Relaxed structures from a DFT study of Ir on Si's site in Si (Fd-3m)

They can include metastable forms, forms that only their symmetry keeps from distorting, and reference structures, such as a clean host or a free molecule. Many lattices were held, and may come from another functional. Learned potentials proposed many of the starting structures, and made any amorphous part.

A supercell with the defect (1 Ir and 215 Si atoms, charge -1), relaxed in r2SCAN:
216
Lattice="16.3327 0 0 0 0 16.3327 0 -16.3327 0" pbc="T T T"
Si 6.061 -15.659 0.629
Si 3.395 -12.995 0.63
Si 0.66 -15.671 0.703
Si 11.564 -15.655 0.68
Si 8.833 -12.939 0.669
Si 14.298 -12.94 0.68
Si 0.685 -10.224 0.676
Si 6.116 -10.222 0.669
Si 11.568 -10.215 0.678
Si 3.4 -7.491 0.68
Si 8.84 -7.487 0.677
Si 14.288 -7.497 0.683
Si 0.671 -4.78 0.689
Si 6.115 -4.757 0.679
Si 11.558 -4.767 0.683
Si 3.385 -2.059 0.701
Si 14.275 -2.051 0.69
Si 8.831 -2.037 0.676
Si 4.759 -14.296 2.036
Si 10.2 -14.291 2.035
Si 2.049 -11.605 2.012
Si 7.481 -11.573 2.035
Si 12.933 -11.574 2.036
Si 4.764 -8.855 2.035
Si 15.655 -8.859 2.039
Si 10.207 -8.848 2.035
Si 2.039 -6.134 2.047
Si 7.48 -6.121 2.035
Si 12.926 -6.129 2.041
Si 10.196 -3.4 2.039
Si 15.646 -3.409 2.048
Si 7.45 -0.673 2.011
Si 12.92 -0.684 2.047
Si 15.641 -14.302 2.053
Si 4.752 -3.413 2.052
Si 2.023 -0.699 2.057
Si 3.396 -15.659 3.399
Si 8.827 -15.654 3.385
Si 14.283 -15.657 3.41
Si 0.681 -12.94 3.397
Si 6.119 -12.935 3.397
Si 11.569 -12.935 3.397
Si 3.401 -10.227 3.385
Si 8.845 -10.21 3.394
Si 14.291 -10.215 3.402
Si 0.678 -7.497 3.405
Si 6.119 -7.486 3.397
Si 11.566 -7.489 3.403
Si 3.398 -4.771 3.41
Si 8.839 -4.764 3.402
Si 14.285 -4.769 3.408
Si 0.67 -2.052 3.42
Si 6.115 -2.041 3.396
Si 11.558 -2.044 3.405
Si 2.042 -14.296 4.764
Si 7.483 -14.291 4.759
Si 12.931 -14.294 4.762
Si 4.764 -11.572 4.759
Si 10.211 -11.568 4.755
Si 15.657 -11.574 4.76
Si 2.044 -8.858 4.758
Si 7.487 -8.844 4.755
Si 12.932 -8.849 4.762
Si 4.761 -6.124 4.762
Si 10.206 -6.123 4.762
Si 15.653 -6.129 4.768
Si 2.039 -3.409 4.774
Si 7.481 -3.398 4.76
Si 12.926 -3.402 4.768
Si 4.759 -0.68 4.764
Si 10.197 -0.678 4.758
Si 15.646 -0.684 4.774
Si 0.681 -15.655 6.13
Si 6.123 -15.653 6.125
Si 11.577 -15.653 6.117
Si 3.402 -12.932 6.125
Si 8.852 -12.93 6.116
Si 14.296 -12.935 6.124
Si 0.683 -10.214 6.125
Si 6.125 -10.203 6.116
Si 11.571 -10.21 6.123
Si 3.402 -7.478 6.117
Si 8.845 -7.484 6.123
Si 14.291 -7.489 6.128
Si 0.678 -4.767 6.136
Si 6.119 -4.759 6.124
Si 11.566 -4.764 6.128
Si 3.4 -2.042 6.13
Si 8.841 -2.039 6.125
Si 14.288 -2.044 6.137
Si 4.766 -14.289 7.487
Si 10.227 -14.288 7.467
Si 15.658 -14.291 7.493
Si 2.046 -11.569 7.489
Si 7.491 -11.564 7.474
Si 12.938 -11.568 7.483
Si 4.767 -8.828 7.468
Si 10.211 -8.844 7.483
Si 15.658 -8.847 7.487
Si 2.045 -6.119 7.498
Si 7.487 -6.116 7.483
Si 12.932 -6.123 7.488
Si 4.764 -3.397 7.493
Si 10.208 -3.396 7.487
Si 15.655 -3.4 7.499
Si 2.045 -0.677 7.495
Si 7.486 -0.676 7.489
Si 12.936 -0.678 7.498
Si 8.875 -15.646 8.819
Si 6.134 -12.921 8.837
Si 11.578 -12.93 8.843
Si 3.409 -10.18 8.82
Si 8.85 -10.205 8.844
Si 14.299 -10.21 8.849
Si 6.125 -7.476 8.843
Si 11.571 -7.484 8.849
Si 8.845 -4.756 8.849
Si 14.309 -15.654 8.867
Si 3.406 -15.649 8.856
Si 0.691 -12.938 8.858
Si 0.683 -7.487 8.854
Si 14.292 -4.763 8.855
Si 3.401 -4.746 8.867
Si 0.686 -2.037 8.863
Si 6.117 -2.031 8.858
Si 11.569 -2.039 8.854
Si 2.057 -14.289 10.228
Si 7.527 -14.282 10.166
Si 12.935 -14.291 10.212
Si 10.22 -11.564 10.204
Si 15.659 -11.573 10.212
Si 4.773 -11.528 10.167
Si 2.046 -8.851 10.21
Si 7.491 -8.835 10.204
Si 12.939 -8.844 10.208
Si 4.764 -6.12 10.212
Si 10.211 -6.116 10.207
Si 15.658 -6.121 10.214
Si 2.05 -3.371 10.244
Si 7.481 -3.396 10.212
Si 12.934 -3.397 10.214
Si 4.766 -0.666 10.228
Si 10.204 -0.676 10.209
Si 15.684 -0.673 10.244
Si 6.173 -15.622 11.519
Si 3.434 -12.883 11.52
Si 0.735 -15.658 11.632
Si 11.569 -15.653 11.572
Si 8.856 -12.922 11.56
Si 14.298 -12.936 11.575
Si 0.692 -10.222 11.578
Si 6.133 -10.199 11.56
Si 11.578 -10.204 11.569
Si 3.402 -7.486 11.572
Si 8.851 -7.476 11.569
Si 14.297 -7.486 11.575
Si 0.682 -4.756 11.58
Si 6.119 -4.757 11.575
Si 11.57 -4.758 11.575
Si 3.397 -1.987 11.632
Si 8.834 -2.031 11.578
Si 14.299 -2.04 11.58
Si 4.877 -14.181 12.807
Si 10.205 -14.289 12.928
Si 15.661 -14.296 12.935
Si 2.057 -11.594 12.929
Si 12.935 -11.572 12.93
Si 7.523 -11.532 12.921
Si 15.659 -8.855 12.93
Si 4.766 -8.85 12.928
Si 10.225 -8.829 12.927
Si 2.042 -6.124 12.935
Si 7.482 -6.12 12.93
Si 12.933 -6.122 12.933
Si 4.759 -3.394 12.935
Si 10.2 -3.396 12.93
Si 15.646 -3.409 12.943
Si 7.462 -0.665 12.928
Si 12.931 -0.68 12.935
Si 2.094 -0.628 13.114
Ir 3.53 -15.522 14.172
Si 14.296 -15.659 14.298
Si 8.836 -15.649 14.288
Si 0.735 -12.996 14.3
Si 6.167 -12.889 14.257
Si 11.569 -12.933 14.292
Si 3.406 -10.22 14.288
Si 8.872 -10.183 14.284
Si 14.309 -10.228 14.293
Si 0.681 -7.491 14.294
Si 6.122 -7.486 14.292
Si 11.576 -7.478 14.291
Si 3.396 -4.758 14.298
Si 14.286 -4.769 14.296
Si 8.827 -4.746 14.293
Si 0.668 -2.054 14.308
Si 6.059 -1.987 14.299
Si 11.564 -2.041 14.294
Si 2.085 -14.479 15.612
Si 7.462 -14.29 15.636
Si 4.764 -11.594 15.636
Si 10.204 -11.57 15.648
Si 15.684 -11.606 15.645
Si 2.045 -8.857 15.649
Si 7.484 -8.852 15.648
Si 12.936 -8.858 15.649
Si 10.196 -6.119 15.649
Si 7.449 -3.371 15.645
Si 10.198 -0.677 15.649
Si 4.577 -0.633 15.61
Si 12.931 -14.296 15.652
Si 4.759 -6.124 15.651
Si 15.646 -6.134 15.655
Si 2.025 -3.414 15.67
Si 12.92 -3.409 15.655
Si 15.64 -0.698 15.67
